Relaxed structures from a DFT study of these cases:
- P on Si's site with added H near the interface of HfO2/SiO2 on Si0.75Ge0.25(001) strained to Si
- P on Si's site near the interface of HfO2/SiO2 on Si0.75Ge0.25(001) strained to Si

They can include metastable forms and reference structures, such as a clean host or a free molecule. Learned potentials proposed many of the starting structures, and made any amorphous part.

A periodic cell (Ge22H4Hf33O130PSi99, charge +1), relaxed in HSE06:
289
Lattice="10.8885 0 0 0 10.8885 0 1.0626 -0.3853 38.1647" pbc="T T T"
O 2.844 2.759 0.131
Si 4.049 3.853 0.239
O 8.313 8.137 0.18
Si 9.48 9.265 0.216
Si 1.596 1.741 0.342
Si 2 7.06 0.297
Si 4.068 9.393 0.292
Si 7.205 6.981 0.414
Si 7.498 1.798 0.504
Si 9.132 3.563 0.508
Si 0.246 8.133 1.512
Si 8.516 0.048 1.645
Ge 2.825 0.054 1.561
Si 5.676 2.77 1.631
Si 3.071 5.506 1.642
Ge 5.583 8.177 1.64
Ge 0.06 2.747 1.775
Ge 8.298 5.385 1.75
Si 4.292 1.369 2.953
Ge 1.553 4.212 2.995
Si 9.809 6.785 2.969
Si 1.517 9.517 2.982
Ge 7.015 9.613 2.973
Si 4.332 6.801 3.119
Si 9.762 1.287 3.186
Si 6.913 4.089 3.151
Ge 8.398 8.156 4.346
Si 5.609 0.034 4.381
Ge 2.922 2.734 4.358
Si 8.346 2.711 4.434
Si 0.199 5.501 4.438
Si 2.91 8.195 4.374
Si 5.647 5.473 4.524
Si 0.255 10.838 4.477
Si 6.971 1.364 5.749
Si 1.58 1.365 5.809
Si 4.251 4.102 5.781
Si 9.736 4.092 5.786
Si 1.562 6.85 5.753
Si 7.04 6.833 5.83
Si 4.283 9.54 5.775
Si 9.736 9.515 5.773
Ge 8.349 0 7.129
Ge 5.604 2.713 7.135
Si 2.959 0.037 7.162
Si 0.205 2.728 7.171
Ge 2.901 5.477 7.155
Si 8.412 5.474 7.168
Ge 11.063 8.142 7.164
Si 5.654 8.191 7.179
Si 9.72 1.362 8.527
Ge 6.992 4.118 8.524
Si 4.307 6.805 8.547
Ge 1.561 9.563 8.534
Si 4.288 1.367 8.576
Si 1.546 4.106 8.552
Si 9.722 6.797 8.598
Si 7.01 9.542 8.567
Si 5.669 0.029 9.934
Si 11.023 -0.005 9.899
Ge 8.346 2.712 9.947
Si 2.946 2.774 9.899
Si 11.095 5.444 9.943
Si 5.643 5.462 9.943
Ge 2.955 8.169 9.945
Si 8.358 8.183 9.935
Si 1.534 1.391 11.116
Si 9.703 4.111 11.276
Si 1.567 6.792 11.316
Si 6.979 6.835 11.277
Si 4.368 9.546 11.279
Si 9.684 9.546 11.342
Si 6.996 1.339 11.398
Si 4.302 4.111 11.353
Ge 2.947 0.1 12.472
Ge 11.047 2.651 12.536
P 5.648 2.722 12.743
Si 2.976 5.531 12.726
Ge 8.321 5.469 12.665
Ge 5.679 8.188 12.744
Si 11.091 8.171 12.661
Si 8.329 -0.033 12.819
Ge 1.532 4.078 13.88
Si 1.641 9.588 13.856
Si 4.275 1.339 14.031
Si 9.777 1.308 14.064
Si 6.955 4.085 14.121
Si 9.728 6.848 14.059
Si 4.231 6.93 14.191
Ge 7.029 9.499 14.355
Si 2.644 2.535 15.216
Si 10.87 5.203 15.22
Si 0.562 0.168 15.283
Si 8.675 2.924 15.304
Si 3.254 8.796 15.347
Si 5.801 5.741 15.443
Si 5.066 10.44 15.377
Si 8.244 7.798 15.627
O 1.637 1.336 15.664
O 9.733 4.108 15.727
O 7.088 6.665 15.817
H 0.737 5.788 16.342
O 8.135 2.175 16.64
O 3.055 3.298 16.572
O 11.201 10.264 16.691
H 5.293 0.029 16.768
O 2.479 8.677 16.808
O 5.109 5.396 16.866
O 8.877 8.037 17.115
Si 1.274 9.373 17.677
O 6.461 3.537 18.017
Si 2.578 3.372 18.124
Si 7.845 2.705 18.151
O 1.058 3.974 18.213
O 10.041 5.902 18.159
Si 5.309 4.637 18.28
O 11.211 8.247 18.329
Si 9.784 7.487 18.363
O 9.218 3.465 18.594
O 2.655 1.891 18.726
O 3.818 4.207 18.776
Si 10.493 4.477 18.809
O 1.952 10.264 18.834
O 7.444 1.497 19.113
O 5.948 5.554 19.441
Si 2.053 0.754 19.692
O 9.018 7.746 19.783
O 11.439 1.26 20.05
O 6.653 10.072 20.127
Si 7.518 0.541 20.409
O 10.704 4.695 20.374
O 9.115 0.259 20.586
O 2.924 0.579 21.025
Si 6.379 5.185 20.967
Si 10.373 1.025 21.219
O 7.817 4.522 21.229
Si 9.192 7.985 21.387
Hf 5.987 8.8 21.468
O 5.268 4.165 21.59
O 6.377 6.66 21.653
O 7.061 1.204 21.795
O 3.238 5.759 21.828
O 10.361 8.939 21.758
Hf 9.699 4.455 22.002
O 4.144 8.225 22.018
O 10.018 2.408 22.056
O 9.304 6.568 22.219
O 7.85 8.562 22.198
O 2.851 3.145 22.33
O 1.551 7.705 22.309
Si 3.879 4.372 22.357
O 11.02 0.271 22.497
Si 3.012 7.191 22.528
O 5.398 10.264 22.741
Hf 3.135 1.036 22.946
O 11.271 4.803 23.307
Hf 0.693 9.232 23.29
O 2.586 9.958 23.44
Hf 7.571 6.641 23.491
Hf 6.573 0.848 23.692
O 4.887 1.94 23.739
O 1.576 1.817 23.874
O 3.832 4.606 24.009
O 6.465 5.014 23.982
Hf 10.429 1.539 24.119
O 8.848 4.863 24.099
O 8.398 1.983 24.162
O 3.347 7.218 24.2
O 5.873 7.614 24.197
Hf 1.837 3.828 24.338
Hf 4.433 9.199 24.295
O 11.456 7.825 24.819
Hf 10.419 6.029 24.894
O 8.725 7.437 24.943
O 10.637 10.608 24.897
Hf 5.035 5.92 25.15
O 6.213 10.155 25.056
O 3.704 0.33 25.224
Hf 7.489 3.607 25.177
O 10.999 3.063 25.419
O 1.371 5.482 25.614
O 6.569 1.677 25.69
Hf 4.532 2.188 25.875
O 2.707 3.003 26.049
O 5.577 4.008 26.086
Hf 2.149 7.313 26.173
O 3.702 8.772 26.189
O 6.693 6.265 26.486
O 3.748 6.025 26.667
O 8.604 9.762 26.682
O 9.782 5.991 26.768
Hf 6.821 -0.252 26.92
Hf 8.297 7.576 26.947
O 1.453 0.77 27.02
O 1.275 9.116 27.034
Hf 10.522 10.424 26.953
O 7.979 3.749 27.071
Hf 3.012 10.467 27.076
O 9.925 1.452 27.203
Hf 0.931 2.707 27.323
O 4.686 0.89 27.508
O 6.504 8.814 27.725
Hf 6.506 4.915 28.058
O 1.934 6.893 28.227
O 9.97 7.926 28.184
O 7.256 1.133 28.344
O 10.38 3.908 28.364
Hf 8.867 2.492 28.541
O 2.239 3.776 28.481
O 4.906 3.67 28.622
Hf 3.372 5.462 28.652
O 8.02 6.169 28.706
Hf 9.952 5.852 28.91
O 5.212 6.389 29.006
O 2.766 9.71 29.035
O 10.618 10.321 29.031
Hf 0.827 8.504 29.138
Hf 5.592 1.875 29.364
O 0.917 1.861 29.523
O 7.293 3.459 29.571
Hf 5.768 8.326 29.555
O 5.399 10.473 29.807
O 3.729 1.5 30.062
O 11.06 6.93 30.276
O 9.26 1.862 30.43
Hf 2.353 2.962 30.364
O 2.891 5.097 30.537
O 7.378 8.208 30.542
Hf 10.889 0.477 30.744
Hf 3.606 10.357 30.683
O 9.54 4.637 30.921
O 0.9 9.35 31.046
O 4.412 8.474 31.061
O 5.854 2.484 31.409
Hf 7.926 3.229 31.56
O 1.945 0.838 31.765
O 1.064 3.678 31.827
Si 10.584 4.484 32.133
Si 7.714 8.402 32.106
O 3.511 3.38 32.224
O 7.074 4.911 32.254
Hf 11.16 7.854 32.302
O 9.88 0.088 32.441
O 2.399 7.205 32.425
O 9.172 7.84 32.368
O 7.465 9.945 32.489
Hf 2.517 5.179 32.617
Si 4.829 2.589 32.675
O 7.817 1.7 32.805
O 11.241 5.802 32.779
O 6.509 7.582 32.922
O 3.215 9.832 32.864
O 4.249 1.114 33.05
Si 8.413 0.239 33.09
O 4.734 5.944 33.109
Hf 4.058 7.945 33.123
Si 2.743 0.465 33.152
O 9.78 3.573 33.245
Si 6.381 5.933 33.255
O 5.426 3.3 34.018
O 11.192 8.697 34.103
O 1.922 0.774 34.471
O 2.44 5.189 34.582
O 8.269 0.054 34.715
O 7.189 5.835 34.672
Si 9.987 3.418 34.899
O 3.424 7.598 34.985
O 11.511 2.871 35.255
O 8.803 2.484 35.443
O 9.63 4.89 35.449
O 9.269 7.445 35.426
O 3.489 2.515 35.514
Si 5.112 2.773 35.539
Si 10.764 8.118 35.532
Si 1.956 1.941 35.601
Si 8.489 6.043 35.627
Si 2.448 6.437 35.599
Si 7.81 1.225 35.72
O 6.2 1.552 35.673
O 11.835 6.969 35.905
O 5.443 3.756 36.805
O 10.812 9.187 36.791
O 1.867 1.243 37.062
O 2.855 5.861 37.074
O 7.871 5.976 37.13
O 8.111 0.765 37.234
H 5.785 9.584 37.257
H 10.695 3.62 37.361
O 4.008 7.92 37.997

A periodic cell (Ge22H4Hf33O130PSi99, charge -1), relaxed in HSE06:
289
Lattice="10.8885 0 0 0 10.8885 0 1.0626 -0.3853 38.1647" pbc="T T T"
O 2.825 2.774 0.081
O 8.3 8.145 0.131
Si 4.029 3.868 0.24
Si 9.463 9.278 0.218
Si 1.586 1.753 0.346
Si 1.985 7.078 0.311
Si 4.052 9.403 0.299
Si 7.192 6.996 0.418
Si 7.479 1.812 0.517
Si 9.116 3.574 0.514
Si 0.229 8.15 1.518
Ge 2.814 0.069 1.567
Si 8.497 0.057 1.648
Si 5.653 2.791 1.626
Si 3.052 5.518 1.648
Ge 5.571 8.192 1.646
Ge 0.052 2.763 1.777
Ge 8.286 5.403 1.752
Si 4.276 1.397 2.957
Ge 1.54 4.225 3.009
Si 9.793 6.803 2.977
Si 1.5 9.535 2.989
Ge 7.003 9.626 2.985
Si 6.889 4.108 3.148
Si 4.316 6.815 3.125
Si 9.748 1.3 3.185
Si 5.599 0.065 4.379
Si 8.321 2.724 4.424
Ge 2.91 2.752 4.378
Si 0.181 5.519 4.446
Si 2.896 8.215 4.38
Ge 8.386 8.171 4.363
Si 0.239 -0.033 4.486
Si 5.629 5.488 4.534
Si 1.558 1.383 5.823
Si 6.964 1.38 5.766
Si 4.243 4.116 5.804
Si 9.701 4.104 5.775
Si 1.552 6.864 5.759
Si 7.02 6.853 5.842
Si 9.726 9.53 5.791
Si 4.27 9.581 5.766
Ge 8.345 0.017 7.157
Si 2.956 0.067 7.173
Ge 5.602 2.726 7.162
Si 11.049 2.746 7.164
Ge 2.885 5.497 7.17
Si 8.386 5.478 7.173
Si 5.639 8.242 7.166
Ge 11.057 8.157 7.18
Si 1.508 4.104 8.532
Si 4.31 6.857 8.522
Ge 1.556 9.591 8.543
Si 4.256 1.406 8.608
Si 9.707 1.384 8.566
Ge 6.961 4.158 8.559
Si 9.698 6.805 8.597
Si 6.99 9.569 8.592
Si 11.041 0.016 9.932
Si 2.955 2.883 9.899
Si 5.533 5.466 9.931
Si 11.082 5.455 9.935
Ge 2.946 8.184 9.946
Si 8.344 8.184 9.947
Si 5.659 0.069 9.966
Ge 8.304 2.722 9.984
Si 1.597 1.42 11.11
Si 6.949 6.797 11.242
Si 9.72 4.098 11.279
Si 1.581 6.776 11.315
Si 4.379 9.541 11.289
Si 4.443 3.987 11.374
Si 9.731 9.498 11.352
Si 7.041 1.289 11.471
Ge 3.011 0.128 12.504
Ge 11.08 2.638 12.542
Ge 8.307 5.44 12.648
Si 3.05 5.463 12.565
Si 11.122 8.136 12.662
Ge 5.686 8.152 12.743
Si 8.388 -0.085 12.815
P 6.314 2.084 13.463
Ge 1.622 4.079 13.826
Si 1.678 9.572 13.847
Si 9.787 1.306 14.063
Si 4.21 6.838 14.13
Si 9.745 6.792 14.058
Si 4.366 1.243 14.158
Si 7.059 4.064 14.207
Ge 7.032 9.479 14.347
Si 2.695 2.514 15.19
Si 10.987 5.193 15.212
Si 0.595 0.174 15.254
Si 3.245 8.675 15.335
Si 8.806 2.983 15.355
Si 5.822 5.715 15.411
Si 5.031 10.281 15.457
Si 8.245 7.777 15.594
O 1.657 1.347 15.674
O 9.964 4.054 15.864
O 7.075 6.669 15.85
H 0.855 5.861 16.295
O 3.061 3.307 16.565
O 8.26 2.195 16.691
O 11.23 10.27 16.682
O 2.437 8.571 16.806
O 5.125 5.376 16.855
H 5.279 10.647 16.884
O 8.873 8.029 17.11
Si 1.279 9.35 17.644
Si 2.608 3.368 18.104
O 6.508 3.539 18.053
Si 7.899 2.718 18.163
O 10.072 5.917 18.172
O 1.098 3.981 18.262
Si 5.333 4.628 18.254
Si 9.781 7.499 18.343
O 11.185 8.291 18.378
O 2.674 1.888 18.727
O 9.242 3.485 18.696
O 3.856 4.179 18.785
Si 10.529 4.496 18.807
O 1.991 10.238 18.808
O 7.485 1.506 19.131
O 5.948 5.555 19.44
Si 2.067 0.73 19.646
O 9.009 7.731 19.79
O 0.56 1.224 20.029
O 6.663 10.076 20.134
Si 7.534 0.545 20.406
O 10.737 4.739 20.387
O 9.12 0.236 20.624
O 2.921 0.569 21.009
Si 6.371 5.178 20.953
Si 10.395 1.012 21.203
O 7.811 4.533 21.262
Si 9.19 7.972 21.379
Hf 5.992 8.786 21.44
O 5.267 4.157 21.595
O 6.357 6.649 21.661
O 7.064 1.205 21.796
O 3.238 5.759 21.831
O 10.341 8.936 21.789
O 10.039 2.399 22.045
Hf 9.711 4.454 21.969
O 4.149 8.227 22.053
O 9.313 6.564 22.236
O 7.838 8.539 22.194
O 2.84 3.146 22.325
Si 3.876 4.367 22.349
O 1.552 7.705 22.311
O 11.055 0.272 22.488
Si 3.01 7.187 22.533
O 5.417 10.244 22.732
Hf 3.122 1.032 22.911
O 11.264 4.794 23.312
Hf 0.694 9.233 23.288
O 2.593 9.959 23.442
Hf 7.565 6.618 23.475
Hf 6.571 0.839 23.676
O 4.877 1.921 23.725
O 1.582 1.817 23.878
O 3.83 4.594 24.006
O 6.457 4.997 23.989
Hf 10.432 1.541 24.096
O 8.843 4.857 24.111
O 8.401 1.978 24.16
O 3.338 7.204 24.206
O 5.87 7.593 24.211
Hf 1.834 3.825 24.333
Hf 4.44 9.185 24.28
O 11.451 7.826 24.82
Hf 10.412 6.03 24.881
O 8.71 7.431 24.938
O 10.631 10.612 24.89
O 6.213 10.146 25.051
O 3.707 0.321 25.235
Hf 7.491 3.6 25.173
Hf 5.031 5.908 25.151
O 10.997 3.052 25.417
O 1.362 5.479 25.613
O 6.564 1.67 25.68
Hf 4.525 2.178 25.857
O 2.705 3.002 26.051
O 5.574 3.998 26.096
Hf 2.146 7.309 26.169
O 3.698 8.765 26.183
O 6.685 6.263 26.493
O 3.742 6.017 26.668
O 8.602 9.761 26.678
O 9.777 5.994 26.761
Hf 6.82 -0.248 26.909
Hf 8.292 7.572 26.936
Hf 10.521 10.423 26.945
O 1.451 0.765 27.018
O 1.273 9.115 27.032
O 7.976 3.748 27.07
Hf 3.014 10.462 27.07
O 9.923 1.449 27.208
Hf 0.929 2.703 27.317
O 4.685 0.897 27.508
O 6.493 8.824 27.721
Hf 6.501 4.912 28.057
O 1.933 6.895 28.225
O 9.966 7.927 28.177
O 7.252 1.136 28.339
O 10.378 3.909 28.357
Hf 8.865 2.494 28.54
O 2.232 3.779 28.478
O 4.898 3.682 28.637
Hf 3.37 5.462 28.654
O 8.017 6.167 28.703
Hf 9.949 5.853 28.903
O 5.208 6.396 29.005
O 2.765 9.71 29.036
O 10.613 10.321 29.026
Hf 0.822 8.504 29.136
Hf 5.586 1.877 29.361
O 0.911 1.862 29.518
O 7.289 3.459 29.568
Hf 5.757 8.333 29.55
O 5.397 10.486 29.812
O 3.719 1.505 30.053
O 11.056 6.929 30.267
O 9.259 1.864 30.426
Hf 2.345 2.966 30.362
O 2.881 5.1 30.535
O 7.369 8.215 30.532
Hf 10.882 0.478 30.741
Hf 3.601 10.365 30.685
O 9.535 4.64 30.91
O 0.889 9.35 31.043
O 4.405 8.482 31.055
O 5.843 2.491 31.402
Hf 7.919 3.235 31.561
O 1.936 0.838 31.757
O 1.053 3.677 31.823
Si 10.573 4.486 32.127
Si 7.707 8.401 32.099
O 3.501 3.381 32.218
O 7.063 4.917 32.24
O 9.165 7.836 32.348
Hf 11.154 7.858 32.308
O 9.871 0.092 32.435
O 2.391 7.206 32.417
O 7.463 9.943 32.484
Hf 2.508 5.18 32.622
Si 4.82 2.592 32.673
O 7.804 1.696 32.784
O 11.234 5.803 32.77
O 6.5 7.583 32.911
O 3.202 9.834 32.857
O 4.24 1.11 33.026
Si 8.404 0.241 33.09
Si 2.732 0.468 33.149
O 4.725 5.948 33.1
Hf 4.047 7.946 33.126
O 9.76 3.58 33.232
Si 6.373 5.934 33.252
O 5.417 3.303 34.009
O 11.171 8.712 34.092
O 1.908 0.779 34.461
O 2.438 5.201 34.577
O 8.254 0.063 34.709
O 7.18 5.837 34.66
Si 9.972 3.425 34.897
O 3.41 7.605 34.973
O 11.499 2.875 35.227
O 8.78 2.492 35.413
O 9.618 4.901 35.429
O 9.252 7.454 35.397
O 3.474 2.522 35.477
Si 5.098 2.782 35.541
Si 10.744 8.132 35.531
Si 1.944 1.945 35.6
Si 8.476 6.054 35.631
Si 2.434 6.447 35.607
Si 7.794 1.233 35.726
O 6.183 1.556 35.656
O 11.815 6.973 35.866
O 5.428 3.772 36.789
O 10.803 9.197 36.779
O 1.855 1.249 37.05
O 2.833 5.881 37.074
O 7.856 5.988 37.121
O 8.104 0.782 37.228
H 10.655 3.607 37.347
H 5.762 9.59 37.254
O 3.996 7.928 37.98

A periodic cell (Ge22H4Hf33O130PSi99, charge -1), relaxed in HSE06:
289
Lattice="10.8885 0 0 0 10.8885 0 1.0626 -0.3853 38.1647" pbc="T T T"
O 2.835 2.768 0.092
O 8.307 8.141 0.141
Si 9.471 9.274 0.231
Si 4.039 3.862 0.253
Si 1.994 7.073 0.32
Si 4.062 9.396 0.314
Si 1.593 1.749 0.357
Si 7.2 6.993 0.429
Si 7.488 1.804 0.527
Si 9.124 3.567 0.526
Si 0.238 8.144 1.528
Ge 2.821 0.062 1.577
Si 5.664 2.78 1.639
Si 8.504 0.052 1.665
Si 3.059 5.513 1.661
Ge 5.58 8.187 1.663
Ge 0.059 2.756 1.79
Ge 8.294 5.397 1.761
Si 4.286 1.383 2.969
Ge 1.548 4.219 3.026
Si 9.802 6.796 2.988
Si 1.51 9.528 3.002
Ge 7.011 9.62 3.006
Si 4.325 6.807 3.14
Si 9.758 1.295 3.203
Si 6.904 4.099 3.161
Si 5.601 0.055 4.401
Ge 2.921 2.74 4.387
Si 8.337 2.722 4.449
Si 2.905 8.209 4.396
Ge 8.395 8.159 4.379
Si 0.251 -0.04 4.499
Si 0.188 5.515 4.462
Si 5.641 5.478 4.542
Si 1.577 1.371 5.838
Si 6.963 1.381 5.777
Si 4.251 4.11 5.809
Si 9.719 4.107 5.807
Si 1.555 6.864 5.774
Si 9.734 9.524 5.8
Si 4.273 9.568 5.795
Si 7.031 6.832 5.856
Ge 8.345 0.013 7.147
Si 2.958 0.054 7.195
Ge 5.601 2.724 7.176
Si 11.085 2.741 7.181
Ge 2.894 5.488 7.168
Si 8.396 5.479 7.197
Si 5.646 8.207 7.18
Ge 11.06 8.154 7.193
Si 9.714 1.375 8.542
Si 4.308 6.816 8.544
Si 4.283 1.376 8.624
Si 1.548 4.111 8.562
Ge 6.985 4.132 8.578
Si 9.715 6.8 8.619
Ge 1.562 9.575 8.568
Si 7.001 9.554 8.575
Si 5.686 0.031 9.947
Si 11.013 0.011 9.912
Si 2.946 2.819 9.917
Si 11.094 5.449 9.945
Si 5.602 5.49 9.947
Si 8.353 8.196 9.939
Ge 8.336 2.686 9.975
Ge 2.956 8.162 9.956
Si 1.536 1.409 11.114
Si 9.695 4.118 11.269
Si 1.543 6.805 11.327
Si 6.966 6.843 11.268
Si 4.368 9.556 11.281
Si 9.674 9.561 11.349
Si 7.027 1.283 11.438
Si 4.255 4.197 11.371
Ge 2.952 0.115 12.457
Ge 11.04 2.658 12.523
Ge 8.306 5.471 12.635
Si 11.074 8.186 12.628
P 5.649 2.706 12.697
Si 2.947 5.57 12.701
Ge 5.671 8.188 12.739
Si 8.347 -0.05 12.808
Si 1.642 9.593 13.828
Ge 1.547 4.082 13.856
Si 4.307 1.332 14.009
Si 9.777 1.301 14.046
Si 9.72 6.841 14.024
Si 6.947 4.067 14.074
Si 4.219 6.919 14.178
Ge 7.039 9.498 14.342
Si 0.575 0.184 15.242
Si 2.668 2.524 15.166
Si 8.661 2.933 15.246
Si 10.859 5.191 15.168
Si 3.262 8.802 15.299
Si 5.06 10.44 15.342
Si 5.813 5.714 15.384
Si 8.235 7.781 15.581
O 1.622 1.37 15.662
O 9.732 4.097 15.719
O 7.064 6.67 15.823
H 0.7 5.788 16.306
O 3.08 3.281 16.549
O 8.106 2.209 16.61
H 5.289 0.009 16.744
O 11.21 10.283 16.672
O 5.148 5.332 16.83
O 2.489 8.677 16.786
O 8.866 8.021 17.097
Si 1.28 9.375 17.624
Si 7.86 2.695 18.122
Si 2.591 3.367 18.078
O 6.461 3.503 18.13
O 1.071 3.967 18.205
O 10.047 5.904 18.179
Si 5.309 4.624 18.254
Si 9.789 7.494 18.321
O 11.211 8.259 18.311
O 9.229 3.453 18.598
O 2.66 1.897 18.724
O 3.816 4.206 18.766
Si 10.505 4.467 18.774
O 1.946 10.251 18.822
O 7.522 1.453 19.081
O 5.921 5.57 19.431
Si 2.047 0.746 19.649
O 9.039 7.754 19.775
O 11.433 1.253 20.036
O 6.663 10.065 20.125
Si 7.534 0.535 20.39
O 10.713 4.668 20.358
O 9.117 0.227 20.645
Si 6.367 5.178 20.936
O 2.908 0.578 21.006
Si 10.388 1.015 21.213
O 7.809 4.529 21.234
Si 9.196 7.975 21.369
Hf 5.993 8.78 21.434
O 5.265 4.157 21.585
O 6.359 6.644 21.653
O 7.047 1.215 21.767
O 3.237 5.761 21.828
O 10.342 8.936 21.801
Hf 9.703 4.45 21.963
O 4.149 8.227 22.049
O 10.026 2.396 22.061
O 9.312 6.558 22.214
O 7.841 8.535 22.182
O 2.837 3.151 22.323
Si 3.876 4.368 22.345
O 1.553 7.706 22.313
O 11.063 0.275 22.491
Si 3.011 7.188 22.532
O 5.426 10.24 22.724
Hf 3.115 1.036 22.907
O 11.264 4.796 23.302
Hf 0.698 9.235 23.293
O 2.598 9.961 23.438
Hf 7.567 6.618 23.467
Hf 6.57 0.845 23.658
O 4.873 1.919 23.715
O 1.581 1.822 23.881
O 3.833 4.594 24.002
O 6.459 4.998 23.985
Hf 10.432 1.543 24.102
O 8.843 4.858 24.102
O 8.398 1.975 24.155
O 3.342 7.205 24.205
O 5.875 7.595 24.205
Hf 1.835 3.83 24.329
Hf 4.445 9.188 24.276
O 11.453 7.827 24.822
Hf 10.414 6.029 24.878
O 8.714 7.429 24.93
O 10.636 10.613 24.892
O 6.215 10.153 25.042
Hf 5.034 5.91 25.148
O 3.706 0.324 25.236
Hf 7.49 3.6 25.171
O 10.996 3.059 25.417
O 1.365 5.482 25.607
O 6.561 1.675 25.669
Hf 4.524 2.178 25.853
O 2.705 3.006 26.049
O 5.575 4.001 26.093
Hf 2.149 7.312 26.168
O 3.702 8.768 26.179
O 6.688 6.266 26.49
O 3.745 6.019 26.666
O 8.605 9.761 26.673
O 9.779 5.995 26.757
Hf 6.824 -0.244 26.901
Hf 8.296 7.573 26.931
Hf 10.525 10.424 26.947
O 1.455 0.768 27.02
O 1.278 9.118 27.033
O 7.977 3.749 27.067
Hf 3.018 10.464 27.07
O 9.925 1.451 27.205
Hf 0.933 2.706 27.317
O 4.687 0.902 27.506
O 6.495 8.831 27.718
Hf 6.505 4.915 28.056
O 1.936 6.897 28.224
O 9.971 7.93 28.174
O 7.253 1.14 28.332
O 10.38 3.912 28.355
Hf 8.868 2.495 28.539
O 2.235 3.782 28.478
O 4.903 3.687 28.637
Hf 3.375 5.464 28.654
O 8.021 6.171 28.701
Hf 9.953 5.856 28.902
O 5.212 6.401 29.003
O 2.77 9.712 29.037
O 10.617 10.323 29.027
Hf 0.827 8.506 29.137
Hf 5.589 1.879 29.361
O 0.915 1.866 29.519
Hf 5.762 8.339 29.55
O 7.294 3.462 29.567
O 5.401 10.492 29.813
O 3.723 1.509 30.054
O 11.059 6.932 30.267
O 9.262 1.864 30.423
Hf 2.349 2.97 30.364
O 2.886 5.103 30.535
O 7.373 8.218 30.533
Hf 10.887 0.48 30.743
Hf 3.605 10.368 30.687
O 9.541 4.641 30.913
O 0.894 9.352 31.044
O 4.412 8.486 31.057
O 5.848 2.494 31.404
Hf 7.924 3.237 31.561
O 1.941 0.841 31.759
O 1.059 3.681 31.826
Si 10.579 4.489 32.131
Si 7.712 8.404 32.099
O 3.507 3.385 32.22
O 7.07 4.919 32.245
O 9.171 7.84 32.348
Hf 11.159 7.862 32.313
O 9.877 0.096 32.437
O 2.397 7.21 32.419
O 7.469 9.947 32.485
Hf 2.514 5.183 32.625
Si 4.826 2.595 32.677
O 7.811 1.7 32.785
O 11.24 5.807 32.772
O 6.508 7.586 32.913
O 3.207 9.836 32.859
O 4.245 1.112 33.026
Si 8.41 0.244 33.093
O 4.732 5.951 33.103
Hf 4.053 7.949 33.13
Si 2.737 0.471 33.152
O 9.769 3.582 33.238
Si 6.38 5.937 33.257
O 5.423 3.303 34.015
O 11.174 8.712 34.099
O 1.915 0.781 34.465
O 2.445 5.204 34.58
O 8.261 0.064 34.712
O 7.186 5.841 34.666
Si 9.981 3.426 34.904
O 3.418 7.607 34.977
O 11.508 2.877 35.233
O 8.79 2.49 35.418
O 9.623 4.902 35.436
O 9.259 7.454 35.404
O 3.482 2.521 35.485
Si 5.106 2.781 35.55
Si 10.751 8.132 35.54
Si 1.952 1.946 35.608
Si 8.482 6.055 35.639
Si 2.443 6.448 35.612
Si 7.804 1.232 35.733
O 6.193 1.556 35.661
O 11.823 6.974 35.869
O 5.436 3.767 36.801
O 10.811 9.194 36.79
O 1.864 1.25 37.059
O 2.841 5.88 37.078
O 7.862 5.989 37.13
O 8.115 0.778 37.234
H 5.776 9.584 37.269
H 10.663 3.599 37.358
O 4.009 7.92 37.991
